Relaxed structures from a DFT study of the Si-terminated fluorite NiSi2(111) / 14.3 O atoms per nm² / Si-terminated fluorite NiSi2(111) junction

They can include metastable forms and reference structures, such as a clean host or a free molecule. Learned potentials proposed many of the starting structures, and made any amorphous part.

One of the parted halves (22 Ni, 9 O and 46 Si atoms), relaxed in r2SCAN with the first 30 atoms held:
77
Lattice="6.5966 0 0 -3.2983 9.5214 0 0 0 42" pbc="T T F"
Si 3.968 0.357 29.161
Si 0.67 2.261 29.161
Si 3.968 4.165 29.161
Si 0.67 6.069 29.161
Si -2.628 7.974 29.161
Ni 1.77 0.357 29.939
Ni 5.068 2.261 29.939
Ni 1.77 4.165 29.939
Ni -1.529 6.069 29.939
Ni 1.77 7.974 29.939
Si 6.167 0.357 30.716
Si 2.869 2.261 30.716
Si -0.429 4.165 30.716
Si 2.869 6.069 30.716
Si -0.429 7.974 30.716
Si 1.77 0.357 32.271
Si 5.068 2.261 32.271
Si 1.77 4.165 32.271
Si -1.529 6.069 32.271
Si 1.77 7.974 32.271
Ni 6.167 0.357 33.048
Ni 2.869 2.261 33.048
Ni -0.429 4.165 33.048
Ni 2.869 6.069 33.048
Ni -0.429 7.974 33.048
Si 3.968 0.357 33.826
Si 0.67 2.261 33.826
Si 3.968 4.165 33.826
Si 0.67 6.069 33.826
Si -2.628 7.974 33.826
O 0.904 8.336 18.819
O -1.431 6.915 18.898
O 3.006 5.168 19.192
Si -0.634 8.276 19.345
O 6.123 0.686 19.396
O 1.19 2.905 19.42
Si 3.915 6.372 19.844
Si 2.314 3.939 20.021
Si 1.963 8.923 19.995
O 2.986 7.647 20.129
Si 0.641 1.553 20.282
O 3.568 3.02 20.491
Ni 2.312 0.187 20.948
O -1.957 5.869 21.212
O 1.651 4.596 21.354
Si 3.423 1.955 21.731
Ni 4.527 0.055 22.014
Si 5.872 2.083 22.283
Si -1.646 5.969 22.832
Si 1.741 0.392 23.018
Si 1.72 4.236 22.962
Si 1.852 7.786 23.025
Ni -0.48 4.083 23.714
Ni -0.451 7.947 23.666
Ni 6.187 0.298 23.798
Ni 2.724 2.347 23.825
Ni 2.852 6.03 23.887
Si 3.958 4.133 24.447
Si 0.595 6.018 24.381
Si 3.937 0.372 24.461
Si 0.576 2.237 24.513
Si -2.617 7.918 24.463
Si 6.162 0.343 26.042
Si -0.466 4.144 25.993
Si -0.43 7.977 25.965
Si 2.86 2.29 26.057
Si 2.875 6.047 26.094
Ni 3.957 0.35 26.832
Ni 0.645 6.066 26.811
Ni 0.651 2.252 26.868
Ni 3.976 4.162 26.888
Ni -2.609 7.975 26.854
Si 1.768 0.353 27.602
Si 5.057 2.253 27.604
Si 1.756 4.165 27.586
Si -1.528 6.069 27.607
Si 1.765 7.961 27.579

One of the parted halves (21 Ni, 9 O and 46 Si atoms), relaxed in r2SCAN with the first 30 atoms held:
76
Lattice="6.5966 0 0 -3.2983 9.5214 0 0 0 42" pbc="T T F"
Si 3.968 0.357 29.161
Si 0.67 2.261 29.161
Si 3.968 4.165 29.161
Si 0.67 6.069 29.161
Si -2.628 7.974 29.161
Ni 1.77 0.357 29.939
Ni 5.068 2.261 29.939
Ni 1.77 4.165 29.939
Ni -1.529 6.069 29.939
Ni 1.77 7.974 29.939
Si 6.167 0.357 30.716
Si 2.869 2.261 30.716
Si -0.429 4.165 30.716
Si 2.869 6.069 30.716
Si -0.429 7.974 30.716
Si 1.77 0.357 32.271
Si 5.068 2.261 32.271
Si 1.77 4.165 32.271
Si -1.529 6.069 32.271
Si 1.77 7.974 32.271
Ni 6.167 0.357 33.048
Ni 2.869 2.261 33.048
Ni -0.429 4.165 33.048
Ni 2.869 6.069 33.048
Ni -0.429 7.974 33.048
Si 3.968 0.357 33.826
Si 0.67 2.261 33.826
Si 3.968 4.165 33.826
Si 0.67 6.069 33.826
Si -2.628 7.974 33.826
O 0.898 7.97 18.612
O -1.438 9.48 18.833
O -1.504 6.784 18.923
Si -0.613 8.114 19.209
O 3.983 4.475 19.742
O 2.959 2.02 19.991
Si 4.139 6.065 20.019
O 2.721 6.825 20.099
Si 1.662 8.066 20.093
O 2.478 9.482 20.177
Si 2.06 0.698 20.319
Si 3.438 3.342 20.793
Si -0.161 0.979 21.286
O 2.093 4.05 21.437
O -1.648 6.228 21.425
Ni -0.162 8.462 21.432
Si 4.987 2.598 22.507
Si 1.837 0.315 22.89
Si 1.635 7.935 22.926
Si 1.742 4.186 23.038
Si -1.598 6.085 23.056
Ni 6.156 0.387 23.546
Ni 2.893 2.212 23.795
Ni -0.464 4.164 23.785
Ni 2.8 6.117 23.881
Ni -0.497 7.986 23.86
Si 0.668 2.269 24.418
Si 3.922 4.172 24.443
Si -2.695 8.012 24.448
Si 4.003 0.353 24.474
Si 0.607 6.078 24.462
Si 6.158 0.383 25.937
Si 2.885 2.234 26.042
Si -0.436 4.151 26.038
Si 2.852 6.08 26.102
Si -0.44 7.982 26.086
Ni 0.677 2.246 26.833
Ni 3.957 4.158 26.847
Ni -2.649 8.009 26.842
Ni 3.998 0.348 26.859
Ni 0.646 6.063 26.863
Si 1.781 0.364 27.604
Si 5.076 2.263 27.597
Si 1.757 4.156 27.585
Si -1.552 6.076 27.584
Si 1.763 7.966 27.615

One of the parted halves (21 Ni, 1 O and 40 Si atoms), relaxed in r2SCAN with the first 30 atoms held:
62
Lattice="6.5966 0 0 -3.2983 9.5214 0 0 0 42" pbc="T T F"
Si 2.199 0 6.5
Si 5.497 1.904 6.5
Si 2.199 3.809 6.5
Si -1.099 5.713 6.5
Si 2.199 7.617 6.5
Ni 0 0 7.277
Ni 3.298 1.904 7.277
Ni 0 3.809 7.277
Ni 3.298 5.713 7.277
Ni 0 7.617 7.277
Si 4.398 0 8.055
Si 1.099 1.904 8.055
Si 4.398 3.809 8.055
Si 1.099 5.713 8.055
Si -2.199 7.617 8.055
Si 0 0 9.61
Si 3.298 1.904 9.61
Si 0 3.809 9.61
Si 3.298 5.713 9.61
Si 0 7.617 9.61
Ni 4.398 0 10.387
Ni 1.099 1.904 10.387
Ni 4.398 3.809 10.387
Ni 1.099 5.713 10.387
Ni -2.199 7.617 10.387
Si 2.199 0 11.164
Si 5.497 1.904 11.164
Si 2.199 3.809 11.164
Si -1.099 5.713 11.164
Si 2.199 7.617 11.164
Si 4.408 0.002 12.713
Si 1.098 1.921 12.712
Si 4.403 3.812 12.722
Si 1.093 5.71 12.732
Si -2.207 7.61 12.713
Ni 2.195 0.008 13.439
Ni 5.503 1.901 13.508
Ni 2.212 3.815 13.498
Ni -1.121 5.713 13.52
Ni 2.203 7.614 13.504
Si 3.304 1.911 14.283
Si 0.014 3.809 14.295
Si 0 7.621 14.264
Si 3.299 9.516 14.295
Si 3.282 5.711 14.359
Si 2.203 -0.001 15.687
Si 5.515 1.911 15.888
Si 2.211 3.806 15.87
Si -1.157 5.702 15.887
Si 2.208 7.625 15.876
Ni -0.001 7.602 16.533
Ni 0.006 0.003 16.593
Ni 3.308 1.905 16.558
Ni 0.024 3.824 16.578
Ni 3.31 5.721 16.683
Si 1.135 9.517 17.345
Si 1.092 1.942 17.368
Si 4.451 3.783 17.355
Si 1.01 5.717 17.381
Si -2.172 7.616 17.352
Ni 2.223 0.013 17.862
O 2.182 5.724 18.45

One of the parted halves (22 Ni, 8 O and 46 Si atoms), relaxed in r2SCAN with the first 30 atoms held:
76
Lattice="6.5966 0 0 -3.2983 9.5214 0 0 0 42" pbc="T T F"
Si 3.968 0.357 29.161
Si 0.67 2.261 29.161
Si 3.968 4.165 29.161
Si 0.67 6.069 29.161
Si -2.628 7.974 29.161
Ni 1.77 0.357 29.939
Ni 5.068 2.261 29.939
Ni 1.77 4.165 29.939
Ni -1.529 6.069 29.939
Ni 1.77 7.974 29.939
Si 6.167 0.357 30.716
Si 2.869 2.261 30.716
Si -0.429 4.165 30.716
Si 2.869 6.069 30.716
Si -0.429 7.974 30.716
Si 1.77 0.357 32.271
Si 5.068 2.261 32.271
Si 1.77 4.165 32.271
Si -1.529 6.069 32.271
Si 1.77 7.974 32.271
Ni 6.167 0.357 33.048
Ni 2.869 2.261 33.048
Ni -0.429 4.165 33.048
Ni 2.869 6.069 33.048
Ni -0.429 7.974 33.048
Si 3.968 0.357 33.826
Si 0.67 2.261 33.826
Si 3.968 4.165 33.826
Si 0.67 6.069 33.826
Si -2.628 7.974 33.826
O 1.618 0.149 19.047
O -1.569 7.027 19.083
O 3.18 4.832 19.179
O 1.15 2.714 19.371
Si -0.78 8.39 19.602
Si 3.803 6.216 19.837
O 2.53 7.21 19.828
Si 0.686 1.209 19.9
Si 1.651 8.6 19.861
Si 2.386 3.639 19.975
O 3.511 2.516 20.268
O 1.786 4.322 21.312
O 4.458 5.855 21.279
Ni 5.858 0.527 21.409
Si 3.715 1.462 21.494
Ni 0.163 8.8 21.553
Si 1.641 0.311 22.618
Si -1.646 6.028 22.853
Si 1.802 8 22.929
Si 5.25 2.271 23.017
Si 1.738 4.218 22.951
Ni 2.891 2.219 23.631
Ni -0.498 7.943 23.73
Ni -0.439 4.179 23.794
Ni 6.238 0.349 23.862
Ni 2.805 6.102 23.855
Si 3.938 4.178 24.384
Si 0.62 6.08 24.445
Si 3.984 0.318 24.478
Si 0.746 2.271 24.458
Si -2.633 7.939 24.486
Si 2.877 2.245 25.97
Si -0.423 4.184 26.04
Si -0.446 7.974 26
Si 6.184 0.353 26.084
Si 2.856 6.075 26.075
Ni 3.972 0.353 26.845
Ni 0.69 2.27 26.841
Ni 3.958 4.148 26.818
Ni 0.657 6.085 26.868
Ni -2.623 7.972 26.875
Si 1.779 0.36 27.604
Si 5.075 2.263 27.588
Si 1.769 4.173 27.592
Si -1.538 6.056 27.591
Si 1.768 7.974 27.603

One of the parted halves (22 Ni and 40 Si atoms), relaxed in r2SCAN with the first 30 atoms held:
62
Lattice="6.5966 0 0 -3.2983 9.5214 0 0 0 42" pbc="T T F"
Si 2.199 0 6.5
Si 5.497 1.904 6.5
Si 2.199 3.809 6.5
Si -1.099 5.713 6.5
Si 2.199 7.617 6.5
Ni 0 0 7.277
Ni 3.298 1.904 7.277
Ni 0 3.809 7.277
Ni 3.298 5.713 7.277
Ni 0 7.617 7.277
Si 4.398 0 8.055
Si 1.099 1.904 8.055
Si 4.398 3.809 8.055
Si 1.099 5.713 8.055
Si -2.199 7.617 8.055
Si 0 0 9.61
Si 3.298 1.904 9.61
Si 0 3.809 9.61
Si 3.298 5.713 9.61
Si 0 7.617 9.61
Ni 4.398 0 10.387
Ni 1.099 1.904 10.387
Ni 4.398 3.809 10.387
Ni 1.099 5.713 10.387
Ni -2.199 7.617 10.387
Si 2.199 0 11.164
Si 5.497 1.904 11.164
Si 2.199 3.809 11.164
Si -1.099 5.713 11.164
Si 2.199 7.617 11.164
Si 4.404 0 12.71
Si 1.1 1.924 12.726
Si 4.388 3.826 12.728
Si 1.09 5.695 12.728
Si -2.198 7.596 12.727
Ni -1.081 9.52 13.429
Ni 5.483 1.929 13.474
Ni 2.197 3.811 13.529
Ni -1.101 5.708 13.53
Ni 2.185 7.591 13.475
Si 3.297 9.52 14.147
Si 3.298 1.902 14.312
Si 0.001 3.807 14.347
Si 3.299 5.713 14.347
Si -0.001 7.617 14.313
Si 2.203 0.002 15.714
Si 5.488 1.92 15.86
Si 2.215 3.811 15.936
Si -1.084 5.711 15.937
Si 2.189 7.604 15.86
Ni 6.589 0 16.313
Ni 3.308 1.905 16.598
Ni 0.009 7.614 16.6
Ni 0.027 3.783 16.651
Ni 3.324 5.739 16.652
Si 4.412 3.798 17.338
Si 1.113 5.719 17.336
Si 1.044 1.816 17.447
Si -2.256 7.702 17.449
Si 1.284 9.516 17.558
Ni -0.945 9.52 17.916
Ni -3.296 9.52 18.627

One of the parted halves (21 Ni, 9 O and 46 Si atoms), relaxed in r2SCAN with the first 30 atoms held:
76
Lattice="6.5966 0 0 -3.2983 9.5214 0 0 0 42" pbc="T T F"
Si 3.968 0.357 29.161
Si 0.67 2.261 29.161
Si 3.968 4.165 29.161
Si 0.67 6.069 29.161
Si -2.628 7.974 29.161
Ni 1.77 0.357 29.939
Ni 5.068 2.261 29.939
Ni 1.77 4.165 29.939
Ni -1.529 6.069 29.939
Ni 1.77 7.974 29.939
Si 6.167 0.357 30.716
Si 2.869 2.261 30.716
Si -0.429 4.165 30.716
Si 2.869 6.069 30.716
Si -0.429 7.974 30.716
Si 1.77 0.357 32.271
Si 5.068 2.261 32.271
Si 1.77 4.165 32.271
Si -1.529 6.069 32.271
Si 1.77 7.974 32.271
Ni 6.167 0.357 33.048
Ni 2.869 2.261 33.048
Ni -0.429 4.165 33.048
Ni 2.869 6.069 33.048
Ni -0.429 7.974 33.048
Si 3.968 0.357 33.826
Si 0.67 2.261 33.826
Si 3.968 4.165 33.826
Si 0.67 6.069 33.826
Si -2.628 7.974 33.826
O 1.183 8.323 18.876
O -1.292 7.106 19.212
O 6.258 0.872 19.57
O 0.943 3.487 19.651
O 3.12 5.298 19.743
Si 0.152 7.508 19.89
Si 2.119 9.052 20.053
Si 4.078 6.569 20.16
O 0.743 6.051 20.288
Si 0.411 2.096 20.4
Si 1.691 4.761 20.414
O 3.242 7.918 20.433
Si 2.496 1.391 21.261
O -0.812 2.576 21.388
O -1.752 6.065 21.491
Ni 0.469 9.035 21.609
Si 1.779 4.24 22.804
Si 5.197 2.295 22.902
Si 1.681 0.188 23.013
Si 1.744 7.879 23.005
Si -1.55 6.051 23.097
Ni 2.9 2.245 23.533
Ni 6.111 0.328 23.8
Ni -0.392 4.176 23.883
Ni 2.833 6.047 23.865
Ni -0.461 7.947 23.876
Si 3.958 4.126 24.342
Si 0.699 2.248 24.401
Si 3.935 0.338 24.474
Si 0.666 6.055 24.502
Si -2.679 7.936 24.481
Si 2.877 2.255 25.909
Si 6.15 0.355 26.055
Si -0.415 4.161 26.095
Si 2.849 6.051 26.097
Si -0.432 7.968 26.109
Ni 0.699 2.243 26.811
Ni 3.96 4.131 26.807
Ni 3.955 0.377 26.852
Ni 0.662 6.072 26.899
Ni -2.642 7.974 26.856
Si 1.767 0.353 27.609
Si 5.079 2.26 27.589
Si 1.774 4.15 27.595
Si -1.548 6.051 27.585
Si 1.76 7.985 27.601

One of the parted halves (23 Ni, 9 O and 46 Si atoms), relaxed in r2SCAN with the first 30 atoms held:
78
Lattice="6.5966 0 0 -3.2983 9.5214 0 0 0 42" pbc="T T F"
Si 2.199 0 6.5
Si 5.497 1.904 6.5
Si 2.199 3.809 6.5
Si -1.099 5.713 6.5
Si 2.199 7.617 6.5
Ni 0 0 7.277
Ni 3.298 1.904 7.277
Ni 0 3.809 7.277
Ni 3.298 5.713 7.277
Ni 0 7.617 7.277
Si 4.398 0 8.055
Si 1.099 1.904 8.055
Si 4.398 3.809 8.055
Si 1.099 5.713 8.055
Si -2.199 7.617 8.055
Si 0 0 9.61
Si 3.298 1.904 9.61
Si 0 3.809 9.61
Si 3.298 5.713 9.61
Si 0 7.617 9.61
Ni 4.398 0 10.387
Ni 1.099 1.904 10.387
Ni 4.398 3.809 10.387
Ni 1.099 5.713 10.387
Ni -2.199 7.617 10.387
Si 2.199 0 11.164
Si 5.497 1.904 11.164
Si 2.199 3.809 11.164
Si -1.099 5.713 11.164
Si 2.199 7.617 11.164
Si 1.107 1.9 12.727
Si 4.418 3.822 12.736
Si 1.116 5.725 12.74
Si -2.205 7.619 12.72
Si 1.092 9.517 12.718
Ni 5.498 1.888 13.461
Ni 2.227 3.806 13.464
Ni -1.081 5.75 13.492
Ni 2.2 7.639 13.497
Ni -1.115 9.502 13.483
Si 0.01 3.813 14.208
Si 0.001 0.003 14.334
Si 3.3 1.883 14.266
Si 3.309 5.729 14.28
Si 0.028 7.634 14.364
Si 5.492 1.908 15.824
Si 2.234 3.815 15.866
Si -1.054 5.736 15.919
Si 2.222 7.65 15.914
Si -1.094 9.491 15.852
Ni 0.007 3.803 16.419
Ni 3.297 1.862 16.511
Ni 3.33 5.727 16.525
Ni 0.009 0.027 16.628
Ni 0.081 7.619 16.691
Si 1.129 2.009 17.315
Si 4.408 3.799 17.308
Si 1.138 5.616 17.384
Si -2.189 7.584 17.385
Si 4.581 0.299 17.713
Ni 2.563 0.763 18.788
O 4.312 3.49 18.907
Ni -0.013 1.109 18.979
O 0.998 5.273 18.971
Si -0.224 8.091 18.953
Ni -2.416 8.345 19.397
Si 5.295 2.718 19.987
Si 1.385 1.93 20.428
O 2.783 7.763 20.376
Si 0.76 4.748 20.491
O 1.771 3.491 20.73
O -0.685 4.057 20.732
Si 1.254 7.562 20.73
Si 3.396 0.619 20.995
O 4.426 1.881 21.095
O 0.96 6.08 21.389
O 1.988 1.09 21.717
O 0.691 8.794 21.683

One of the parted halves (20 Ni and 40 Si atoms), relaxed in r2SCAN with the first 30 atoms held:
60
Lattice="6.5966 0 0 -3.2983 9.5214 0 0 0 42" pbc="T T F"
Si 3.968 0.357 29.161
Si 0.67 2.261 29.161
Si 3.968 4.165 29.161
Si 0.67 6.069 29.161
Si -2.628 7.974 29.161
Ni 1.77 0.357 29.939
Ni 5.068 2.261 29.939
Ni 1.77 4.165 29.939
Ni -1.529 6.069 29.939
Ni 1.77 7.974 29.939
Si 6.167 0.357 30.716
Si 2.869 2.261 30.716
Si -0.429 4.165 30.716
Si 2.869 6.069 30.716
Si -0.429 7.974 30.716
Si 1.77 0.357 32.271
Si 5.068 2.261 32.271
Si 1.77 4.165 32.271
Si -1.529 6.069 32.271
Si 1.77 7.974 32.271
Ni 6.167 0.357 33.048
Ni 2.869 2.261 33.048
Ni -0.429 4.165 33.048
Ni 2.869 6.069 33.048
Ni -0.429 7.974 33.048
Si 3.968 0.357 33.826
Si 0.67 2.261 33.826
Si 3.968 4.165 33.826
Si 0.67 6.069 33.826
Si -2.628 7.974 33.826
Si 1.764 0.353 23.059
Si 5.063 2.257 23.059
Si 1.764 4.161 23.058
Si -1.534 6.065 23.058
Si 1.764 7.969 23.058
Ni 6.163 0.351 23.765
Ni 2.865 2.256 23.764
Ni -0.434 4.159 23.765
Ni 2.864 6.064 23.765
Ni -0.434 7.968 23.765
Si 3.964 0.351 24.464
Si 0.666 2.255 24.464
Si 3.964 4.16 24.464
Si 0.666 6.064 24.464
Si -2.633 7.968 24.464
Si 6.163 0.354 26.047
Si 2.865 2.259 26.047
Si -0.433 4.163 26.047
Si 2.865 6.067 26.047
Si -0.434 7.971 26.048
Ni 3.965 0.354 26.83
Ni 0.667 2.258 26.83
Ni 3.965 4.163 26.83
Ni 0.667 6.067 26.83
Ni -2.632 7.972 26.83
Si 1.767 0.354 27.61
Si 5.065 2.258 27.61
Si 1.767 4.163 27.61
Si -1.532 6.068 27.61
Si 1.766 7.972 27.61

One of the parted halves (21 Ni and 40 Si atoms), relaxed in r2SCAN with the first 30 atoms held:
61
Lattice="6.5966 0 0 -3.2983 9.5214 0 0 0 42" pbc="T T F"
Si 2.199 0 6.5
Si 5.497 1.904 6.5
Si 2.199 3.809 6.5
Si -1.099 5.713 6.5
Si 2.199 7.617 6.5
Ni 0 0 7.277
Ni 3.298 1.904 7.277
Ni 0 3.809 7.277
Ni 3.298 5.713 7.277
Ni 0 7.617 7.277
Si 4.398 0 8.055
Si 1.099 1.904 8.055
Si 4.398 3.809 8.055
Si 1.099 5.713 8.055
Si -2.199 7.617 8.055
Si 0 0 9.61
Si 3.298 1.904 9.61
Si 0 3.809 9.61
Si 3.298 5.713 9.61
Si 0 7.617 9.61
Ni 4.398 0 10.387
Ni 1.099 1.904 10.387
Ni 4.398 3.809 10.387
Ni 1.099 5.713 10.387
Ni -2.199 7.617 10.387
Si 2.199 0 11.164
Si 5.497 1.904 11.164
Si 2.199 3.809 11.164
Si -1.099 5.713 11.164
Si 2.199 7.617 11.164
Si 4.405 0.001 12.711
Si 1.095 1.92 12.713
Si 4.404 3.815 12.725
Si 1.105 5.71 12.725
Si -2.203 7.604 12.713
Ni 2.192 0.001 13.436
Ni 5.5 1.905 13.51
Ni 2.205 3.814 13.512
Ni -1.094 5.711 13.513
Ni 2.202 7.62 13.51
Si 0 0.002 14.29
Si 3.299 1.903 14.27
Si 0.007 3.81 14.309
Si 3.305 5.714 14.309
Si 0.001 7.621 14.271
Si 2.203 0.002 15.683
Si 5.51 1.906 15.888
Si 2.208 3.818 15.889
Si -1.091 5.707 15.89
Si 2.212 7.62 15.888
Ni 3.303 1.904 16.547
Ni 0.005 7.621 16.548
Ni 0.009 0.002 16.587
Ni 0.015 3.806 16.608
Ni 3.313 5.72 16.609
Si 4.427 0 17.322
Si 1.102 1.925 17.341
Si 4.413 3.807 17.305
Si 1.114 5.715 17.303
Si -2.196 7.597 17.342
Ni 2.214 0.001 17.861

One of the parted halves (22 Ni, 9 O and 46 Si atoms), relaxed in r2SCAN with the first 30 atoms held:
77
Lattice="6.5966 0 0 -3.2983 9.5214 0 0 0 42" pbc="T T F"
Si 3.968 0.357 29.161
Si 0.67 2.261 29.161
Si 3.968 4.165 29.161
Si 0.67 6.069 29.161
Si -2.628 7.974 29.161
Ni 1.77 0.357 29.939
Ni 5.068 2.261 29.939
Ni 1.77 4.165 29.939
Ni -1.529 6.069 29.939
Ni 1.77 7.974 29.939
Si 6.167 0.357 30.716
Si 2.869 2.261 30.716
Si -0.429 4.165 30.716
Si 2.869 6.069 30.716
Si -0.429 7.974 30.716
Si 1.77 0.357 32.271
Si 5.068 2.261 32.271
Si 1.77 4.165 32.271
Si -1.529 6.069 32.271
Si 1.77 7.974 32.271
Ni 6.167 0.357 33.048
Ni 2.869 2.261 33.048
Ni -0.429 4.165 33.048
Ni 2.869 6.069 33.048
Ni -0.429 7.974 33.048
Si 3.968 0.357 33.826
Si 0.67 2.261 33.826
Si 3.968 4.165 33.826
Si 0.67 6.069 33.826
Si -2.628 7.974 33.826
O -0.907 9.505 18.676
O -2.044 6.933 19.152
O 4.605 1.799 19.389
O 2.902 4.509 19.631
Si -1.625 8.439 19.744
Si 3.228 0.915 19.804
O 0.154 3.512 19.966
Si 3.583 5.939 20.056
O 3.372 9.015 20.052
O 2.194 2.106 20.151
O 2.184 6.755 20.252
Si 5.725 2.334 20.476
Si 1.769 3.624 20.484
Si 1.928 8.298 20.659
O 4.522 5.689 21.349
Ni -0.061 8.875 21.368
Ni 6.294 0.592 21.647
Si 1.723 0.33 22.895
Si 5.125 2.25 22.901
Si 1.743 4.141 22.87
Si -1.626 5.98 22.919
Si 1.754 8.025 23.071
Ni 2.893 2.219 23.728
Ni -0.471 7.912 23.698
Ni -0.444 4.147 23.79
Ni 2.805 6.078 23.832
Ni 6.173 0.366 23.943
Si 3.929 4.159 24.397
Si 0.629 6.035 24.432
Si 3.934 0.328 24.48
Si 0.702 2.286 24.451
Si -2.626 7.949 24.476
Si 2.871 2.255 26.016
Si -0.432 4.169 26.038
Si -0.448 7.956 26
Si 6.167 0.361 26.137
Si 2.843 6.066 26.063
Ni 3.946 0.339 26.849
Ni 3.959 4.159 26.83
Ni 0.689 2.277 26.854
Ni 0.65 6.078 26.855
Ni -2.621 7.964 26.859
Si 1.766 0.355 27.607
Si 5.062 2.26 27.584
Si 1.768 4.177 27.598
Si -1.538 6.059 27.599
Si 1.763 7.964 27.6
